Relaxed structures from a DFT study of an adlayer of N(CH3)2 on Si-terminated NiSi2(111)

They can include metastable forms and reference structures, such as a clean host or a free molecule. Learned potentials proposed many of the starting structures, and made any amorphous part.

A slab (C2H6NNi36Si72), relaxed in rev-vdW-DF2 with the first 54 atoms held:
117
Lattice="11.5344 0 0 -5.7672 9.9891 0 0 0 27.5" pbc="T T F"
Si 0 2.22 6
Si 3.845 2.22 6
Si 7.69 2.22 6
Si -1.922 5.55 6
Si 1.922 5.55 6
Si 5.767 5.55 6
Si -3.845 8.879 6
Si 0 8.879 6
Si 3.845 8.879 6
Ni 1.922 1.11 6.785
Ni 5.767 1.11 6.785
Ni 9.612 1.11 6.785
Ni 0 4.44 6.785
Ni 3.845 4.44 6.785
Ni 7.69 4.44 6.785
Ni -1.922 7.769 6.785
Ni 1.922 7.769 6.785
Ni 5.767 7.769 6.785
Si 0 0 7.57
Si 3.845 0 7.57
Si 7.69 0 7.57
Si -1.922 3.33 7.57
Si 1.922 3.33 7.57
Si 5.767 3.33 7.57
Si -3.845 6.659 7.57
Si 0 6.659 7.57
Si 3.845 6.659 7.57
Si 1.922 1.11 9.139
Si 5.767 1.11 9.139
Si 9.612 1.11 9.139
Si 0 4.44 9.139
Si 3.845 4.44 9.139
Si 7.69 4.44 9.139
Si -1.922 7.769 9.139
Si 1.922 7.769 9.139
Si 5.767 7.769 9.139
Ni 0 0 9.924
Ni 3.845 0 9.924
Ni 7.69 0 9.924
Ni -1.922 3.33 9.924
Ni 1.922 3.33 9.924
Ni 5.767 3.33 9.924
Ni -3.845 6.659 9.924
Ni 0 6.659 9.924
Ni 3.845 6.659 9.924
Si 0 2.22 10.709
Si 3.845 2.22 10.709
Si 7.69 2.22 10.709
Si -1.922 5.55 10.709
Si 1.922 5.55 10.709
Si 5.767 5.55 10.709
Si -3.845 8.879 10.709
Si 0 8.879 10.709
Si 3.845 8.879 10.709
Si -1.89 3.309 12.274
Si 1.954 3.307 12.272
Si 5.8 3.31 12.278
Si -3.812 6.639 12.274
Si 0.034 6.64 12.267
Si 3.88 6.638 12.272
Si -5.733 9.971 12.277
Si -1.892 9.969 12.272
Si 1.954 9.972 12.272
Ni 0.035 2.202 13.065
Ni 3.876 2.196 13.058
Ni 7.725 2.198 13.064
Ni -1.882 5.531 13.062
Ni 1.958 5.527 13.058
Ni 5.803 5.53 13.065
Ni -3.807 8.856 13.065
Ni 0.033 8.857 13.059
Ni 3.879 8.858 13.055
Si 5.805 1.092 13.846
Si 9.649 1.088 13.849
Si 3.887 4.414 13.846
Si 7.727 4.416 13.844
Si 1.959 7.745 13.842
Si 1.96 1.087 13.857
Si 0.041 4.418 13.856
Si -1.883 7.747 13.857
Si 5.804 7.746 13.851
Si 0.055 2.193 15.449
Si -1.86 5.52 15.441
Si 1.985 5.508 15.434
Si 3.896 8.844 15.43
Si 0.053 8.857 15.434
Si 3.888 2.179 15.455
Si 7.746 2.193 15.467
Si 5.83 5.513 15.468
Si -3.785 8.841 15.45
Ni 5.822 1.085 16.138
Ni 3.906 4.401 16.138
Ni 7.761 4.414 16.12
Ni 1.972 7.732 16.146
Ni 1.968 1.071 16.166
Ni 9.672 1.071 16.152
Ni 0.065 4.408 16.168
Ni -1.86 7.743 16.168
Ni 5.82 7.742 16.155
Si -1.873 3.304 16.897
Si 1.996 3.298 16.901
Si -3.788 6.616 16.9
Si 0.056 6.627 16.859
Si 3.894 6.623 16.866
Si -5.718 9.953 16.867
Si -1.856 9.973 16.898
Si 1.971 9.953 16.868
Si 5.805 3.289 16.99
N 5.953 3.37 18.723
H 7.089 1.6 18.908
H 4.744 5.08 18.982
C 6.919 2.549 19.437
H 7.895 3.064 19.547
C 5.571 4.554 19.478
H 6.418 5.261 19.589
H 6.537 2.317 20.445
H 5.237 4.259 20.487

A slab (C2H6NNi36Si72), relaxed in rev-vdW-DF2 with the first 54 atoms held:
117
Lattice="11.5344 0 0 -5.7672 9.9891 0 0 0 27.5" pbc="T T F"
Si 0 2.22 6
Si 3.845 2.22 6
Si 7.69 2.22 6
Si -1.922 5.55 6
Si 1.922 5.55 6
Si 5.767 5.55 6
Si -3.845 8.879 6
Si 0 8.879 6
Si 3.845 8.879 6
Ni 1.922 1.11 6.785
Ni 5.767 1.11 6.785
Ni 9.612 1.11 6.785
Ni 0 4.44 6.785
Ni 3.845 4.44 6.785
Ni 7.69 4.44 6.785
Ni -1.922 7.769 6.785
Ni 1.922 7.769 6.785
Ni 5.767 7.769 6.785
Si 0 0 7.57
Si 3.845 0 7.57
Si 7.69 0 7.57
Si -1.922 3.33 7.57
Si 1.922 3.33 7.57
Si 5.767 3.33 7.57
Si -3.845 6.659 7.57
Si 0 6.659 7.57
Si 3.845 6.659 7.57
Si 1.922 1.11 9.139
Si 5.767 1.11 9.139
Si 9.612 1.11 9.139
Si 0 4.44 9.139
Si 3.845 4.44 9.139
Si 7.69 4.44 9.139
Si -1.922 7.769 9.139
Si 1.922 7.769 9.139
Si 5.767 7.769 9.139
Ni 0 0 9.924
Ni 3.845 0 9.924
Ni 7.69 0 9.924
Ni -1.922 3.33 9.924
Ni 1.922 3.33 9.924
Ni 5.767 3.33 9.924
Ni -3.845 6.659 9.924
Ni 0 6.659 9.924
Ni 3.845 6.659 9.924
Si 0 2.22 10.709
Si 3.845 2.22 10.709
Si 7.69 2.22 10.709
Si -1.922 5.55 10.709
Si 1.922 5.55 10.709
Si 5.767 5.55 10.709
Si -3.845 8.879 10.709
Si 0 8.879 10.709
Si 3.845 8.879 10.709
Si -1.888 3.313 12.273
Si 1.958 3.311 12.271
Si 5.8 3.311 12.277
Si -3.812 6.64 12.274
Si 0.033 6.64 12.278
Si 3.879 6.638 12.271
Si -5.735 9.97 12.268
Si -1.889 9.971 12.274
Si 1.953 9.967 12.273
Ni 0.038 2.199 13.059
Ni 3.878 2.198 13.065
Ni 7.727 2.198 13.055
Ni -1.888 5.529 13.065
Ni 1.962 5.527 13.057
Ni 5.803 5.532 13.065
Ni -3.814 8.861 13.061
Ni 0.035 8.859 13.065
Ni 3.882 8.857 13.059
Si 9.652 1.087 13.843
Si 0.039 4.423 13.846
Si -1.884 7.747 13.843
Si 1.956 7.744 13.846
Si 1.959 1.089 13.856
Si 5.806 1.087 13.851
Si 3.883 4.418 13.855
Si 7.728 4.417 13.851
Si 5.804 7.748 13.857
Si 0.059 2.199 15.435
Si 3.896 2.182 15.449
Si 7.751 2.184 15.431
Si 5.826 5.524 15.449
Si 3.892 8.838 15.435
Si -3.798 8.852 15.441
Si -1.867 5.524 15.469
Si 1.993 5.509 15.452
Si 0.049 8.843 15.469
Ni 9.675 1.073 16.146
Ni 0.06 4.416 16.137
Ni -1.884 7.747 16.118
Ni 1.972 7.729 16.138
Ni 1.972 1.085 16.168
Ni 5.827 1.082 16.154
Ni 3.913 4.4 16.163
Ni 7.743 4.401 16.154
Ni 5.814 7.738 16.168
Si -1.859 3.295 16.868
Si 1.967 3.313 16.898
Si 5.828 3.294 16.865
Si -3.784 6.634 16.898
Si 3.881 6.628 16.898
Si -1.87 9.948 16.898
Si -5.713 9.957 16.858
Si 1.984 9.952 16.868
Si 0.072 6.617 16.989
N -0.091 6.71 18.72
H -1.081 4.86 18.948
H 0.993 8.507 18.943
C -0.99 5.833 19.453
H -2.005 6.271 19.548
C 0.205 7.933 19.451
H -0.69 8.581 19.547
H -0.595 5.659 20.468
H 0.559 7.684 20.465

A slab (C2H6NNi36Si72), relaxed in rev-vdW-DF2 with the first 54 atoms held:
117
Lattice="11.5344 0 0 -5.7672 9.9891 0 0 0 27.5" pbc="T T F"
Si 0 2.22 6
Si 3.845 2.22 6
Si 7.69 2.22 6
Si -1.922 5.55 6
Si 1.922 5.55 6
Si 5.767 5.55 6
Si -3.845 8.879 6
Si 0 8.879 6
Si 3.845 8.879 6
Ni 1.922 1.11 6.785
Ni 5.767 1.11 6.785
Ni 9.612 1.11 6.785
Ni 0 4.44 6.785
Ni 3.845 4.44 6.785
Ni 7.69 4.44 6.785
Ni -1.922 7.769 6.785
Ni 1.922 7.769 6.785
Ni 5.767 7.769 6.785
Si 0 0 7.57
Si 3.845 0 7.57
Si 7.69 0 7.57
Si -1.922 3.33 7.57
Si 1.922 3.33 7.57
Si 5.767 3.33 7.57
Si -3.845 6.659 7.57
Si 0 6.659 7.57
Si 3.845 6.659 7.57
Si 1.922 1.11 9.139
Si 5.767 1.11 9.139
Si 9.612 1.11 9.139
Si 0 4.44 9.139
Si 3.845 4.44 9.139
Si 7.69 4.44 9.139
Si -1.922 7.769 9.139
Si 1.922 7.769 9.139
Si 5.767 7.769 9.139
Ni 0 0 9.924
Ni 3.845 0 9.924
Ni 7.69 0 9.924
Ni -1.922 3.33 9.924
Ni 1.922 3.33 9.924
Ni 5.767 3.33 9.924
Ni -3.845 6.659 9.924
Ni 0 6.659 9.924
Ni 3.845 6.659 9.924
Si 0 2.22 10.709
Si 3.845 2.22 10.709
Si 7.69 2.22 10.709
Si -1.922 5.55 10.709
Si 1.922 5.55 10.709
Si 5.767 5.55 10.709
Si -3.845 8.879 10.709
Si 0 8.879 10.709
Si 3.845 8.879 10.709
Si -1.888 3.308 12.271
Si 1.955 3.31 12.274
Si 5.801 3.31 12.278
Si -3.814 6.638 12.273
Si 0.032 6.641 12.268
Si 3.878 6.641 12.274
Si -5.735 9.97 12.277
Si -1.888 9.973 12.273
Si 1.958 9.97 12.271
Ni 0.036 2.202 13.065
Ni 3.879 2.199 13.065
Ni 7.729 2.197 13.057
Ni -1.885 5.527 13.059
Ni 1.954 5.531 13.061
Ni 5.802 5.53 13.065
Ni -3.807 8.857 13.055
Ni 0.038 8.858 13.059
Ni 3.878 8.857 13.065
Si 5.806 1.094 13.846
Si 3.883 4.417 13.843
Si 7.723 4.414 13.846
Si -1.883 7.746 13.843
Si 1.961 1.088 13.851
Si 9.65 1.088 13.855
Si 0.036 4.419 13.856
Si 1.959 7.748 13.856
Si 5.806 7.747 13.851
Si 0.059 2.194 15.449
Si -1.876 5.508 15.435
Si 1.968 5.523 15.441
Si -3.784 8.844 15.431
Si 3.896 8.841 15.449
Si 0.059 8.859 15.435
Si 3.9 2.195 15.469
Si 7.76 2.179 15.452
Si 5.816 5.514 15.469
Ni 5.827 1.087 16.138
Ni 3.883 4.417 16.118
Ni 7.739 4.399 16.138
Ni -1.859 7.733 16.146
Ni 1.976 1.072 16.154
Ni 9.68 1.071 16.163
Ni 0.046 4.409 16.168
Ni 1.972 7.745 16.168
Ni 5.827 7.742 16.154
Si -1.886 3.298 16.898
Si 1.983 3.305 16.897
Si -3.783 6.622 16.868
Si 0.054 6.628 16.858
Si 3.897 6.619 16.898
Si -5.706 9.954 16.865
Si -1.859 9.954 16.868
Si 1.967 9.973 16.898
Si 5.839 3.288 16.989
N 5.674 3.383 18.72
H 4.665 1.542 18.943
H 6.774 5.17 18.947
C 4.765 2.513 19.45
H 3.755 2.961 19.545
C 5.979 4.603 19.452
H 5.089 5.259 19.546
H 5.158 2.333 20.465
H 6.328 4.35 20.468

A slab (C2H6NNi36Si72), relaxed in rev-vdW-DF2 with the first 54 atoms held:
117
Lattice="11.5344 0 0 -5.7672 9.9891 0 0 0 27.5" pbc="T T F"
Si 0 2.22 6
Si 3.845 2.22 6
Si 7.69 2.22 6
Si -1.922 5.55 6
Si 1.922 5.55 6
Si 5.767 5.55 6
Si -3.845 8.879 6
Si 0 8.879 6
Si 3.845 8.879 6
Ni 1.922 1.11 6.785
Ni 5.767 1.11 6.785
Ni 9.612 1.11 6.785
Ni 0 4.44 6.785
Ni 3.845 4.44 6.785
Ni 7.69 4.44 6.785
Ni -1.922 7.769 6.785
Ni 1.922 7.769 6.785
Ni 5.767 7.769 6.785
Si 0 0 7.57
Si 3.845 0 7.57
Si 7.69 0 7.57
Si -1.922 3.33 7.57
Si 1.922 3.33 7.57
Si 5.767 3.33 7.57
Si -3.845 6.659 7.57
Si 0 6.659 7.57
Si 3.845 6.659 7.57
Si 1.922 1.11 9.139
Si 5.767 1.11 9.139
Si 9.612 1.11 9.139
Si 0 4.44 9.139
Si 3.845 4.44 9.139
Si 7.69 4.44 9.139
Si -1.922 7.769 9.139
Si 1.922 7.769 9.139
Si 5.767 7.769 9.139
Ni 0 0 9.924
Ni 3.845 0 9.924
Ni 7.69 0 9.924
Ni -1.922 3.33 9.924
Ni 1.922 3.33 9.924
Ni 5.767 3.33 9.924
Ni -3.845 6.659 9.924
Ni 0 6.659 9.924
Ni 3.845 6.659 9.924
Si 0 2.22 10.709
Si 3.845 2.22 10.709
Si 7.69 2.22 10.709
Si -1.922 5.55 10.709
Si 1.922 5.55 10.709
Si 5.767 5.55 10.709
Si -3.845 8.879 10.709
Si 0 8.879 10.709
Si 3.845 8.879 10.709
Si -1.89 3.311 12.279
Si 1.956 3.308 12.272
Si 5.799 3.308 12.272
Si -3.811 6.639 12.274
Si 0.031 6.638 12.274
Si 3.877 6.639 12.267
Si -5.734 9.971 12.271
Si -1.889 9.97 12.277
Si 1.955 9.971 12.272
Ni 0.037 2.198 13.059
Ni 3.88 2.201 13.065
Ni 7.722 2.198 13.061
Ni -1.887 5.529 13.067
Ni 1.96 5.528 13.06
Ni 5.801 5.528 13.06
Ni -3.812 8.859 13.06
Ni 0.038 8.857 13.06
Ni 3.88 8.855 13.058
Si 9.65 1.091 13.843
Si 0.034 4.414 13.847
Si 7.73 4.415 13.847
Si 5.803 7.746 13.849
Si 1.96 1.088 13.852
Si 5.804 1.087 13.853
Si 3.883 4.418 13.855
Si -1.885 7.747 13.851
Si 1.961 7.746 13.85
Si 3.901 2.193 15.448
Si 1.975 5.514 15.438
Si 5.823 5.515 15.438
Si -3.794 8.84 15.44
Si 0.06 8.84 15.441
Si 3.9 8.854 15.434
Si 0.063 2.184 15.458
Si 7.738 2.185 15.46
Si -1.867 5.512 15.473
Ni 9.668 1.077 16.134
Ni 0.056 4.405 16.132
Ni 7.743 4.408 16.131
Ni 1.987 1.071 16.158
Ni 5.815 1.071 16.16
Ni 3.9 4.408 16.166
Ni -1.867 7.741 16.154
Ni 1.984 7.737 16.158
Ni 5.817 7.737 16.157
Si 1.966 3.3 16.895
Si 5.833 3.3 16.897
Si -3.797 6.619 16.886
Si 0.061 6.617 16.889
Si 3.9 6.627 16.858
Si -5.718 9.963 16.884
Si -1.868 9.952 16.864
Si 1.983 9.963 16.884
Si -1.867 3.262 16.989
N -1.878 3.343 18.719
H -1.891 5.458 18.703
H 9.657 1.263 19.061
C -1.87 4.619 19.413
C 9.659 2.205 19.624
H -0.961 4.724 20.034
H 8.78 4.712 20.07
H -0.978 2.224 20.271
H 8.767 2.225 20.277

A slab (C4H12N2Ni36Si72), relaxed in rev-vdW-DF2 with the first 54 atoms held:
126
Lattice="11.5344 0 0 -5.7672 9.9891 0 0 0 27.5" pbc="T T F"
Si 0 2.22 6
Si 3.845 2.22 6
Si 7.69 2.22 6
Si -1.922 5.55 6
Si 1.922 5.55 6
Si 5.767 5.55 6
Si -3.845 8.879 6
Si 0 8.879 6
Si 3.845 8.879 6
Ni 1.922 1.11 6.785
Ni 5.767 1.11 6.785
Ni 9.612 1.11 6.785
Ni 0 4.44 6.785
Ni 3.845 4.44 6.785
Ni 7.69 4.44 6.785
Ni -1.922 7.769 6.785
Ni 1.922 7.769 6.785
Ni 5.767 7.769 6.785
Si 0 0 7.57
Si 3.845 0 7.57
Si 7.69 0 7.57
Si -1.922 3.33 7.57
Si 1.922 3.33 7.57
Si 5.767 3.33 7.57
Si -3.845 6.659 7.57
Si 0 6.659 7.57
Si 3.845 6.659 7.57
Si 1.922 1.11 9.139
Si 5.767 1.11 9.139
Si 9.612 1.11 9.139
Si 0 4.44 9.139
Si 3.845 4.44 9.139
Si 7.69 4.44 9.139
Si -1.922 7.769 9.139
Si 1.922 7.769 9.139
Si 5.767 7.769 9.139
Ni 0 0 9.924
Ni 3.845 0 9.924
Ni 7.69 0 9.924
Ni -1.922 3.33 9.924
Ni 1.922 3.33 9.924
Ni 5.767 3.33 9.924
Ni -3.845 6.659 9.924
Ni 0 6.659 9.924
Ni 3.845 6.659 9.924
Si 0 2.22 10.709
Si 3.845 2.22 10.709
Si 7.69 2.22 10.709
Si -1.922 5.55 10.709
Si 1.922 5.55 10.709
Si 5.767 5.55 10.709
Si -3.845 8.879 10.709
Si 0 8.879 10.709
Si 3.845 8.879 10.709
Si -1.892 3.309 12.281
Si 1.953 3.306 12.275
Si 5.798 3.308 12.28
Si -3.812 6.637 12.278
Si 0.032 6.638 12.271
Si 3.879 6.638 12.271
Si -5.736 9.971 12.277
Si -1.89 9.97 12.277
Si 1.953 9.971 12.273
Ni 0.033 2.199 13.061
Ni 3.877 2.199 13.06
Ni 7.721 2.195 13.058
Ni -1.884 5.529 13.06
Ni 1.959 5.527 13.057
Ni 5.8 5.528 13.059
Ni -3.811 8.858 13.055
Ni 0.037 8.854 13.057
Ni 3.874 8.856 13.055
Si 5.802 1.09 13.85
Si 9.648 1.092 13.847
Si 0.035 4.415 13.85
Si 7.727 4.412 13.845
Si 5.802 7.743 13.847
Si 1.958 1.086 13.853
Si 3.887 4.414 13.853
Si -1.885 7.745 13.854
Si 1.958 7.744 13.852
Si 1.984 5.513 15.434
Si -3.787 8.834 15.437
Si 0.059 8.846 15.439
Si 3.894 8.847 15.43
Si 0.056 2.192 15.465
Si 3.894 2.184 15.463
Si 7.74 2.189 15.481
Si -1.862 5.517 15.467
Si 5.83 5.508 15.465
Ni 5.819 1.072 16.143
Ni 9.67 1.075 16.14
Ni 0.067 4.409 16.132
Ni 3.907 4.402 16.144
Ni 7.755 4.412 16.111
Ni 5.816 7.738 16.146
Ni 1.976 1.066 16.157
Ni -1.861 7.744 16.159
Ni 1.978 7.735 16.162
Si 1.98 3.303 16.902
Si -3.793 6.606 16.897
Si 0.057 6.614 16.879
Si 3.895 6.617 16.863
Si -5.716 9.948 16.855
Si -1.865 9.96 16.88
Si 1.983 9.963 16.885
Si -1.887 3.276 16.995
Si 5.827 3.264 17.003
N -1.802 3.342 18.736
N 5.854 3.332 18.737
H -2.359 5.377 18.84
H 5.481 5.413 18.754
H 6.172 1.275 19.069
H 10.238 1.318 19.052
C -1.799 4.627 19.418
C 5.789 4.605 19.434
C -1.191 2.294 19.543
C 6.201 2.227 19.615
H -0.769 5.01 19.573
H -0.113 2.486 19.716
H 6.771 4.879 19.865
H 7.218 2.358 20.032
H 5.05 4.556 20.254
H -2.279 4.528 20.407
H 5.486 2.17 20.456
H 9.845 2.246 20.528

A slab (C4H12N2Ni36Si72), relaxed in rev-vdW-DF2 with the first 54 atoms held:
126
Lattice="11.5344 0 0 -5.7672 9.9891 0 0 0 27.5" pbc="T T F"
Si 0 2.22 6
Si 3.845 2.22 6
Si 7.69 2.22 6
Si -1.922 5.55 6
Si 1.922 5.55 6
Si 5.767 5.55 6
Si -3.845 8.879 6
Si 0 8.879 6
Si 3.845 8.879 6
Ni 1.922 1.11 6.785
Ni 5.767 1.11 6.785
Ni 9.612 1.11 6.785
Ni 0 4.44 6.785
Ni 3.845 4.44 6.785
Ni 7.69 4.44 6.785
Ni -1.922 7.769 6.785
Ni 1.922 7.769 6.785
Ni 5.767 7.769 6.785
Si 0 0 7.57
Si 3.845 0 7.57
Si 7.69 0 7.57
Si -1.922 3.33 7.57
Si 1.922 3.33 7.57
Si 5.767 3.33 7.57
Si -3.845 6.659 7.57
Si 0 6.659 7.57
Si 3.845 6.659 7.57
Si 1.922 1.11 9.139
Si 5.767 1.11 9.139
Si 9.612 1.11 9.139
Si 0 4.44 9.139
Si 3.845 4.44 9.139
Si 7.69 4.44 9.139
Si -1.922 7.769 9.139
Si 1.922 7.769 9.139
Si 5.767 7.769 9.139
Ni 0 0 9.924
Ni 3.845 0 9.924
Ni 7.69 0 9.924
Ni -1.922 3.33 9.924
Ni 1.922 3.33 9.924
Ni 5.767 3.33 9.924
Ni -3.845 6.659 9.924
Ni 0 6.659 9.924
Ni 3.845 6.659 9.924
Si 0 2.22 10.709
Si 3.845 2.22 10.709
Si 7.69 2.22 10.709
Si -1.922 5.55 10.709
Si 1.922 5.55 10.709
Si 5.767 5.55 10.709
Si -3.845 8.879 10.709
Si 0 8.879 10.709
Si 3.845 8.879 10.709
Si -1.891 3.309 12.272
Si 1.954 3.313 12.276
Si 5.8 3.311 12.285
Si -3.816 6.636 12.274
Si 0.032 6.641 12.276
Si 3.878 6.64 12.277
Si -5.734 9.971 12.273
Si -1.887 9.972 12.275
Si 1.958 9.971 12.275
Ni -3.809 8.856 13.05
Ni 0.033 2.202 13.058
Ni 3.876 2.199 13.053
Ni 7.73 2.196 13.056
Ni -1.89 5.526 13.05
Ni 1.954 5.531 13.058
Ni 5.801 5.533 13.062
Ni 0.038 8.86 13.057
Ni 3.883 8.86 13.06
Si 1.959 1.088 13.847
Si 5.804 1.094 13.85
Si 3.881 4.419 13.848
Si -1.879 7.744 13.845
Si 9.65 1.09 13.864
Si 0.036 4.426 13.856
Si 7.723 4.415 13.854
Si 1.957 7.748 13.854
Si 5.806 7.747 13.861
Si 0.055 2.202 15.441
Si -1.883 5.506 15.448
Si -3.78 8.839 15.426
Si 3.906 8.85 15.446
Si 3.901 2.196 15.457
Si 7.757 2.179 15.461
Si 1.965 5.532 15.467
Si 5.814 5.515 15.475
Si 0.066 8.85 15.463
Ni 1.972 1.071 16.144
Ni 5.823 1.089 16.133
Ni 0.045 4.415 16.147
Ni 3.885 4.414 16.118
Ni 7.731 4.397 16.142
Ni -1.857 7.73 16.133
Ni 1.991 7.754 16.13
Ni 9.681 1.081 16.172
Ni 5.834 7.742 16.165
Si -1.876 3.318 16.915
Si 1.98 3.302 16.886
Si -3.766 6.624 16.887
Si 3.891 6.624 16.912
Si -5.707 9.957 16.857
Si -1.864 9.954 16.855
Si 1.968 9.964 16.916
Si 5.838 3.284 17.003
Si 0.037 6.62 17.001
N 5.691 3.362 18.739
N 0.178 6.708 18.737
H 4.654 1.537 18.942
H 1.225 4.889 18.952
H 6.801 5.141 18.972
H -0.952 8.475 18.962
C 4.765 2.502 19.458
H 3.759 2.963 19.548
C 6 4.578 19.474
C 1.099 5.852 19.468
C -0.154 7.918 19.474
H 5.115 5.241 19.565
H 2.099 6.321 19.575
H 0.724 8.588 19.581
H 5.147 2.31 20.475
H 6.344 4.322 20.491
H 0.702 5.654 20.479
H -0.509 7.653 20.484

A slab (C4H12N2Ni36Si72), relaxed in rev-vdW-DF2 with the first 54 atoms held:
126
Lattice="11.5344 0 0 -5.7672 9.9891 0 0 0 27.5" pbc="T T F"
Si 0 2.22 6
Si 3.845 2.22 6
Si 7.69 2.22 6
Si -1.922 5.55 6
Si 1.922 5.55 6
Si 5.767 5.55 6
Si -3.845 8.879 6
Si 0 8.879 6
Si 3.845 8.879 6
Ni 1.922 1.11 6.785
Ni 5.767 1.11 6.785
Ni 9.612 1.11 6.785
Ni 0 4.44 6.785
Ni 3.845 4.44 6.785
Ni 7.69 4.44 6.785
Ni -1.922 7.769 6.785
Ni 1.922 7.769 6.785
Ni 5.767 7.769 6.785
Si 0 0 7.57
Si 3.845 0 7.57
Si 7.69 0 7.57
Si -1.922 3.33 7.57
Si 1.922 3.33 7.57
Si 5.767 3.33 7.57
Si -3.845 6.659 7.57
Si 0 6.659 7.57
Si 3.845 6.659 7.57
Si 1.922 1.11 9.139
Si 5.767 1.11 9.139
Si 9.612 1.11 9.139
Si 0 4.44 9.139
Si 3.845 4.44 9.139
Si 7.69 4.44 9.139
Si -1.922 7.769 9.139
Si 1.922 7.769 9.139
Si 5.767 7.769 9.139
Ni 0 0 9.924
Ni 3.845 0 9.924
Ni 7.69 0 9.924
Ni -1.922 3.33 9.924
Ni 1.922 3.33 9.924
Ni 5.767 3.33 9.924
Ni -3.845 6.659 9.924
Ni 0 6.659 9.924
Ni 3.845 6.659 9.924
Si 0 2.22 10.709
Si 3.845 2.22 10.709
Si 7.69 2.22 10.709
Si -1.922 5.55 10.709
Si 1.922 5.55 10.709
Si 5.767 5.55 10.709
Si -3.845 8.879 10.709
Si 0 8.879 10.709
Si 3.845 8.879 10.709
Si -1.889 3.31 12.273
Si 1.956 3.312 12.271
Si 5.801 3.313 12.28
Si -3.813 6.639 12.278
Si 0.034 6.643 12.271
Si 3.879 6.643 12.276
Si -5.737 9.971 12.277
Si -1.887 9.973 12.278
Si 1.956 9.973 12.28
Ni 0.036 2.205 13.059
Ni 3.878 2.203 13.059
Ni 7.73 2.204 13.053
Ni -1.882 5.528 13.056
Ni 1.957 5.53 13.059
Ni 5.8 5.53 13.063
Ni -3.811 8.86 13.052
Ni 0.038 8.858 13.058
Ni 3.878 8.859 13.061
Si 5.81 1.093 13.844
Si 9.646 1.088 13.85
Si 7.724 4.418 13.848
Si -1.882 7.75 13.845
Si 1.961 1.092 13.85
Si 0.039 4.42 13.857
Si 3.884 4.418 13.851
Si 5.804 7.749 13.852
Si 1.959 7.753 13.855
Si 0.055 2.192 15.441
Si -1.863 5.511 15.435
Si 1.973 5.526 15.439
Si -3.78 8.852 15.43
Si 3.902 2.195 15.466
Si 7.752 2.185 15.474
Si 5.817 5.512 15.47
Si 3.903 8.843 15.464
Si 0.063 8.859 15.464
Ni 5.82 1.085 16.111
Ni 9.676 1.076 16.144
Ni 3.89 4.417 16.133
Ni 7.745 4.409 16.141
Ni -1.862 7.732 16.144
Ni 1.978 7.745 16.144
Ni 1.974 1.077 16.154
Ni 0.055 4.405 16.169
Ni 5.834 7.739 16.154
Si -1.883 3.295 16.896
Si 1.987 3.305 16.881
Si -3.78 6.631 16.853
Si 0.068 6.631 16.876
Si 3.893 6.627 16.903
Si -5.711 9.959 16.87
Si -1.85 9.966 16.879
Si 7.765 0.003 17.005
Si 5.854 3.282 17
N 5.731 3.356 18.738
H 0.06 8.986 18.743
N 1.938 9.959 18.738
H 4.439 1.693 18.886
H 7.071 4.96 19.019
H 9.505 1.01 19.069
C 4.702 2.607 19.441
C 0.873 9.256 19.433
C 6.211 4.49 19.514
C 8.718 0.498 19.636
H 3.777 3.205 19.579
H 5.422 5.258 19.651
H 1.245 8.326 19.904
H 3.416 9.676 20.229
H 0.443 9.897 20.224
H 8.267 1.221 20.341
H 5.07 2.311 20.439
H 6.529 4.147 20.515
